Relaxed structures: Fm-3m Cu(111) on P42/mnm MgTa2O6(100)

15 cells of Cu(111) on 2 of MgTa2O6(100), with [31-4] along [001]; the film is strained by +4.5% and −0.2% in the plane and −1.3% along its normal. The learned potential PET-MAD placed the film on the substrate, for up to three pairs of terminations. DFT then relaxed up to 6 Å on each side of the interface, with the rest of the substrate held and the rest of the film rigid, and the same atoms of each slab alone.

The interface (Cu90Mg16O96Ta32), relaxed in r2SCAN+rVV10:
234
Lattice="0 9.1756 0 -9.4115 0 0 0 0 44.8" pbc="T T F"
O -6.583 2.908 7.301
O -1.877 2.908 7.301
O -6.588 6.266 7.297
O -1.882 6.266 7.297
O -6.279 0 7.434
O -1.573 0 7.434
Mg -7.057 4.588 8.276
Mg -2.352 4.588 8.276
Ta -6.952 1.528 8.405
Ta -2.246 1.528 8.405
Ta -6.952 7.645 8.403
Ta -2.247 7.645 8.403
O -8.205 9.173 9.021
O -3.499 9.173 9.021
O -8.175 2.949 9.26
O -3.469 2.949 9.26
O -8.171 6.227 9.265
O -3.465 6.227 9.265
O -5.72 1.589 9.815
O -1.014 1.589 9.815
O -5.669 4.588 9.847
O -0.963 4.588 9.847
O -5.719 7.586 9.812
O -1.013 7.586 9.812
Mg -9.374 -0.001 10.691
Mg -4.668 -0.001 10.691
Ta -9.398 3.071 10.723
Ta -4.692 3.071 10.723
Ta -9.397 6.106 10.724
Ta -4.691 6.106 10.724
O -8.511 4.588 11.612
O -3.806 4.588 11.612
O -8.469 1.605 11.656
O -3.764 1.605 11.656
O -8.471 7.571 11.657
O -3.765 7.571 11.657
O -6.128 2.977 12.131
O -1.422 2.977 12.131
O -6.129 6.199 12.13
O -1.423 6.199 12.13
O -6.168 0 12.179
O -1.462 0 12.179
Ta -7.059 1.539 13.076
Ta -2.353 1.539 13.076
Mg -7.059 4.588 13.076
Mg -2.353 4.588 13.076
Ta -7.059 7.637 13.076
Ta -2.353 7.637 13.076
O -7.955 0 13.973
O -3.25 0 13.973
O -8.009 2.984 14.026
O -3.303 2.984 14.026
O -8.009 6.192 14.026
O -3.303 6.192 14.026
O -5.656 1.604 14.479
O -0.95 1.604 14.479
O -5.603 4.588 14.532
O -0.897 4.588 14.532
O -5.656 7.571 14.479
O -0.95 7.571 14.479
Mg -4.706 0 15.429
Mg 0 0 15.429
Ta -4.706 3.049 15.429
Ta 0 3.049 15.429
Ta -4.706 6.127 15.429
Ta 0 6.127 15.429
O -8.515 4.588 16.326
O -3.809 4.588 16.326
O -8.461 1.604 16.379
O -3.756 1.604 16.379
O -8.461 7.571 16.379
O -3.756 7.571 16.379
O -6.108 2.984 16.831
O -1.403 2.984 16.831
O -6.108 6.192 16.831
O -1.403 6.192 16.831
O -6.162 0 16.885
O -1.456 0 16.885
Ta -7.059 1.539 17.782
Ta -2.353 1.539 17.782
Mg -7.059 4.588 17.782
Mg -2.353 4.588 17.782
Ta -7.059 7.637 17.782
Ta -2.353 7.637 17.782
O -7.955 0 18.678
O -3.25 0 18.678
O -8.009 2.984 18.732
O -3.303 2.984 18.732
O -8.009 6.192 18.732
O -3.303 6.192 18.732
O -5.656 1.604 19.184
O -0.95 1.604 19.184
O -5.603 4.588 19.238
O -0.897 4.588 19.238
O -5.656 7.571 19.184
O -0.95 7.571 19.184
Mg -4.706 0 20.134
Mg 0 0 20.134
Ta -4.706 3.049 20.134
Ta 0 3.049 20.134
Ta -4.706 6.127 20.134
Ta 0 6.127 20.134
O -8.454 1.603 21.05
O -8.506 4.594 21.012
O -3.8 4.592 21.023
O -8.442 7.575 21.049
O -3.738 1.625 21.078
O -3.736 7.577 21.057
O -6.116 0.033 21.631
O -1.422 0.025 21.645
O -6.104 2.977 21.573
O -1.387 2.98 21.582
O -6.084 6.198 21.565
O -1.386 6.2 21.566
Ta -7.009 7.727 22.407
Ta -2.366 1.574 22.533
Mg -7.053 4.607 22.52
Mg -2.336 4.597 22.53
Ta -2.338 7.68 22.459
Ta -7.16 1.644 22.57
O -3.317 0 23.331
O -8.078 6.2 23.34
O -8.037 9.169 23.291
O -8.152 3.024 23.372
O -3.405 3.01 23.425
O -3.394 6.206 23.361
O -1.126 1.631 24.046
O -5.808 1.67 24.028
O -1.099 7.526 23.975
O -5.824 7.57 23.983
O -5.765 4.604 24.134
O -1.055 4.573 24.134
Ta -9.32 6.069 24.713
Mg -4.744 0.021 24.767
Ta -4.648 6.16 24.772
Mg -0.005 9.12 24.767
Ta -4.658 3.051 24.902
Ta -0.014 2.969 25.076
O -8.411 1.502 25.546
O -8.385 4.564 25.582
O -3.692 4.659 25.604
O -3.893 1.577 25.788
O -8.688 7.489 25.835
O -3.936 7.605 25.781
Cu -3.219 0.519 27.515
Cu -8.319 1.684 27.516
Cu -1.362 2.382 27.505
Cu -6.384 3.455 27.532
Cu -8.976 4.205 27.535
Cu -2.019 4.771 27.459
Cu -4.6 5.239 27.537
Cu -0.245 6.666 27.54
Cu -2.664 7.244 27.461
Cu -5.22 7.737 27.476
Cu -7.673 8.377 27.492
Cu -5.853 1.022 27.584
Cu -3.956 2.85 27.645
Cu -6.971 5.915 27.552
Cu -0.836 9.109 27.665
Cu -4.698 0.026 29.508
Cu -7.266 0.653 29.522
Cu -7.868 3.132 29.516
Cu -0.951 3.756 29.537
Cu -3.442 4.316 29.542
Cu -8.481 5.594 29.526
Cu -1.6 6.183 29.48
Cu -4.089 6.746 29.507
Cu -6.586 7.401 29.511
Cu -2.248 8.602 29.54
Cu -0.298 1.321 29.578
Cu -2.799 1.876 29.564
Cu -5.358 2.472 29.585
Cu -5.972 4.93 29.557
Cu -9.097 8.031 29.566
Cu -6.788 2.084 31.547
Cu -7.4 4.538 31.548
Cu -0.501 5.166 31.546
Cu -2.997 5.758 31.542
Cu -5.515 6.379 31.545
Cu -8.012 6.991 31.549
Cu -1.129 7.588 31.544
Cu -6.14 8.823 31.535
Cu -8.651 0.261 31.577
Cu -1.744 0.852 31.56
Cu -4.262 1.464 31.561
Cu -9.284 2.723 31.566
Cu -2.372 3.312 31.553
Cu -4.889 3.924 31.563
Cu -3.642 8.193 31.551
Cu -3.165 0.452 33.575
Cu -5.675 1.064 33.575
Cu -8.185 1.675 33.575
Cu -1.283 2.287 33.575
Cu -3.793 2.899 33.575
Cu -6.303 3.511 33.575
Cu -8.812 4.122 33.575
Cu -1.911 4.734 33.575
Cu -4.42 5.346 33.575
Cu -6.93 5.957 33.575
Cu -0.028 6.569 33.575
Cu -2.538 7.181 33.575
Cu -5.048 7.793 33.575
Cu -7.557 8.404 33.575
Cu -0.656 9.016 33.575
Cu -4.584 0.03 35.579
Cu -7.094 0.642 35.579
Cu -0.192 1.254 35.579
Cu -2.702 1.866 35.579
Cu -5.212 2.477 35.579
Cu -7.721 3.089 35.579
Cu -0.82 3.701 35.579
Cu -3.329 4.312 35.579
Cu -5.839 4.924 35.579
Cu -8.349 5.536 35.579
Cu -1.447 6.147 35.579
Cu -3.957 6.759 35.579
Cu -6.467 7.371 35.579
Cu -8.976 7.983 35.579
Cu -2.075 8.594 35.579
Cu -8.52 0.226 37.568
Cu -1.619 0.837 37.568
Cu -4.128 1.449 37.568
Cu -6.638 2.061 37.568
Cu -9.148 2.672 37.568
Cu -2.246 3.284 37.568
Cu -4.756 3.896 37.568
Cu -7.265 4.507 37.568
Cu -0.364 5.119 37.568
Cu -2.873 5.731 37.568
Cu -5.383 6.343 37.568
Cu -7.893 6.954 37.568
Cu -0.991 7.566 37.568
Cu -3.501 8.178 37.568
Cu -6.011 8.789 37.568

The strained slab of Fm-3m Cu(111) alone (Cu90), relaxed in r2SCAN+rVV10:
90
Lattice="0 9.1756 0 -9.4115 0 0 0 0 23.04" pbc="T T F"
Cu -3.332 0.458 6.5
Cu -5.842 1.07 6.5
Cu -8.352 1.68 6.5
Cu -1.45 2.292 6.499
Cu -3.959 2.905 6.499
Cu -6.469 3.516 6.499
Cu -8.978 4.127 6.499
Cu -2.076 4.74 6.499
Cu -4.587 5.352 6.499
Cu -7.096 5.962 6.499
Cu -0.194 6.574 6.5
Cu -2.705 7.186 6.5
Cu -5.214 7.799 6.499
Cu -7.723 8.409 6.499
Cu -0.822 9.021 6.5
Cu -4.751 0.04 8.496
Cu -7.261 0.65 8.496
Cu -0.36 1.263 8.496
Cu -2.868 1.875 8.496
Cu -5.377 2.487 8.496
Cu -7.887 3.097 8.496
Cu -0.985 3.71 8.495
Cu -3.496 4.323 8.495
Cu -6.005 4.933 8.496
Cu -8.515 5.544 8.496
Cu -1.614 6.157 8.496
Cu -4.125 6.769 8.496
Cu -6.632 7.379 8.495
Cu -9.142 7.992 8.496
Cu -2.241 8.603 8.496
Cu -8.68 0.234 10.505
Cu -1.778 0.845 10.506
Cu -4.288 1.456 10.506
Cu -6.797 2.067 10.505
Cu -9.307 2.68 10.505
Cu -2.405 3.292 10.504
Cu -4.915 3.903 10.505
Cu -7.425 4.514 10.505
Cu -0.523 5.127 10.505
Cu -3.033 5.739 10.505
Cu -5.543 6.349 10.506
Cu -8.052 6.962 10.505
Cu -1.15 7.574 10.505
Cu -3.66 8.185 10.505
Cu -6.17 8.796 10.505
Cu -3.191 0.426 12.525
Cu -5.7 1.037 12.525
Cu -8.21 1.649 12.525
Cu -1.308 2.261 12.525
Cu -3.818 2.873 12.525
Cu -6.328 3.484 12.525
Cu -8.838 4.096 12.525
Cu -1.936 4.708 12.525
Cu -4.445 5.319 12.525
Cu -6.955 5.931 12.525
Cu -0.053 6.543 12.525
Cu -2.563 7.154 12.525
Cu -5.073 7.766 12.525
Cu -7.583 8.378 12.525
Cu -0.681 8.99 12.525
Cu -4.609 0.004 14.528
Cu -7.119 0.616 14.528
Cu -0.217 1.228 14.528
Cu -2.727 1.839 14.528
Cu -5.237 2.451 14.528
Cu -7.747 3.063 14.528
Cu -0.845 3.674 14.528
Cu -3.355 4.286 14.528
Cu -5.864 4.898 14.528
Cu -8.374 5.509 14.528
Cu -1.472 6.121 14.528
Cu -3.982 6.733 14.528
Cu -6.492 7.345 14.528
Cu -9.002 7.956 14.528
Cu -2.1 8.568 14.528
Cu -8.545 0.199 16.517
Cu -1.644 0.811 16.517
Cu -4.153 1.423 16.517
Cu -6.663 2.034 16.517
Cu -9.173 2.646 16.517
Cu -2.271 3.258 16.517
Cu -4.781 3.869 16.517
Cu -7.291 4.481 16.517
Cu -0.389 5.093 16.517
Cu -2.898 5.704 16.517
Cu -5.408 6.316 16.517
Cu -7.918 6.928 16.517
Cu -1.016 7.54 16.517
Cu -3.526 8.151 16.517
Cu -6.036 8.763 16.517
